Relaxed structures: P21/m HfSe3(001) on Fm-3m MgS(100)

2 cells of HfSe3(001) on 3 of MgS(100), with [010] along [011]; the film is strained by +2.2% and −1.6% in the plane and +0.6% along its normal. The learned potential PET-MAD placed the film on the substrate, for up to three pairs of terminations. DFT then relaxed up to 6 Å on each side of the interface, with the rest of the substrate held and the rest of the film rigid, and the same atoms of each slab alone.

The interface (12 Hf, 21 Mg, 21 S and 36 Se atoms), relaxed in r2SCAN+rVV10:
90
Lattice="3.6629 0 0 0 10.9889 0 0 0 57.6" pbc="T T F"
S 1.83 1.828 6.882
S 1.83 5.491 6.882
S 1.83 9.153 6.882
Mg 3.66 -0.001 7.065
Mg 3.66 3.662 7.065
Mg 3.66 7.325 7.065
Mg 1.831 1.831 9.493
Mg 1.831 5.494 9.493
Mg 1.831 9.156 9.493
S 3.662 3.66 9.573
S 3.662 7.323 9.573
S 3.662 10.986 9.573
Mg 0 0 12.137
S 1.831 1.831 12.137
Mg 0 3.663 12.137
S 1.831 5.494 12.137
Mg 0 7.326 12.137
S 1.831 9.157 12.137
S 0 0 14.727
Mg 1.831 1.831 14.727
S 0 3.663 14.727
Mg 1.831 5.494 14.727
S 0 7.326 14.727
Mg 1.831 9.157 14.727
Mg 0 0 17.317
S 1.831 1.831 17.317
Mg 0 3.663 17.317
S 1.831 5.494 17.317
Mg 0 7.326 17.317
S 1.831 9.157 17.317
S 0.002 0.001 19.891
Mg 1.833 1.831 19.948
S 0.002 3.663 19.893
Mg 1.833 5.491 19.946
S 0.002 7.326 19.884
Mg 1.833 9.162 19.944
Mg 0.003 0.01 22.413
Mg 0.003 3.652 22.413
Mg 0.003 7.327 22.384
S 1.834 9.157 22.548
S 1.834 1.831 22.551
S 1.834 5.497 22.554
Se 0.001 0.164 25.619
Se 0.002 3.36 25.62
Se 0.001 5.714 25.769
Se 0.002 8.798 25.756
Hf 1.833 4.494 27.324
Hf 1.833 10.014 27.32
Se 1.833 1.759 28.247
Se 1.833 7.254 28.271
Se 0.001 4.497 29.3
Se 0.001 10.009 29.297
Hf 0.002 1.757 30.235
Hf 0.002 7.252 30.235
Se 1.842 0.594 31.876
Se 1.824 2.934 31.873
Se 1.842 6.088 31.876
Se 1.824 8.429 31.873
Se 0.005 4.587 35.149
Se 0.005 10.082 35.149
Se 3.662 1.435 35.16
Se 3.662 6.929 35.16
Hf 1.833 0.265 36.794
Hf 1.833 5.759 36.794
Se 1.834 3.014 37.735
Se 1.834 8.509 37.735
Se 0.002 0.268 38.766
Se 0.002 5.762 38.766
Hf 0.002 3.015 39.707
Hf 0.002 8.51 39.707
Se 1.842 1.852 41.348
Se 1.824 4.192 41.345
Se 1.842 7.346 41.348
Se 1.824 9.687 41.345
Se 0.005 0.351 44.621
Se 3.662 2.693 44.632
Se 0.005 5.845 44.621
Se 3.662 8.187 44.632
Hf 1.833 1.523 46.266
Hf 1.833 7.017 46.266
Se 1.833 4.272 47.207
Se 1.833 9.767 47.207
Se 0.002 1.526 48.238
Se 0.002 7.021 48.238
Hf 3.662 4.276 49.183
Hf 3.662 9.771 49.183
Se 1.838 3.099 50.816
Se 1.823 5.455 50.807
Se 1.838 8.593 50.816
Se 1.823 10.95 50.807

The strained slab of P21/m HfSe3(001) alone (12 Hf and 36 Se atoms), relaxed in r2SCAN+rVV10:
48
Lattice="3.6629 0 0 0 10.9889 0 0 0 38.4" pbc="T T F"
Se 3.656 0.189 6.644
Se 0.012 3.326 6.63
Se 3.653 5.684 6.642
Se 0.009 8.82 6.633
Hf 1.831 4.502 8.267
Hf 1.831 9.996 8.268
Se 1.834 1.753 9.218
Se 1.834 7.247 9.218
Se 0.002 4.498 10.245
Se 0.002 9.992 10.246
Hf 0.003 1.746 11.189
Hf 0.003 7.24 11.189
Se 1.843 0.583 12.83
Se 1.826 2.923 12.827
Se 1.843 6.077 12.83
Se 1.826 8.418 12.827
Se 0.001 1.424 16.114
Se 0.006 4.576 16.103
Se 0.001 6.918 16.114
Se 0.006 10.07 16.103
Hf 1.835 0.254 17.748
Hf 1.835 5.748 17.748
Se 1.835 3.003 18.689
Se 1.835 8.497 18.689
Se 0.004 0.256 19.72
Se 0.004 5.751 19.72
Hf 0.003 3.004 20.661
Hf 0.003 8.498 20.661
Se 1.843 1.84 22.302
Se 1.826 4.181 22.299
Se 1.843 7.335 22.302
Se 1.826 9.675 22.299
Se 0.006 0.339 25.575
Se 0.001 2.682 25.586
Se 0.006 5.834 25.575
Se 0.001 8.176 25.586
Hf 1.835 1.512 27.22
Hf 1.835 7.006 27.22
Se 1.834 4.261 28.162
Se 1.834 9.755 28.162
Se 0.004 1.515 29.193
Se 0.004 7.01 29.193
Hf 0.001 4.265 30.137
Hf 0.001 9.759 30.137
Se 1.84 3.087 31.77
Se 1.824 5.444 31.761
Se 1.84 8.582 31.77
Se 1.824 10.938 31.761
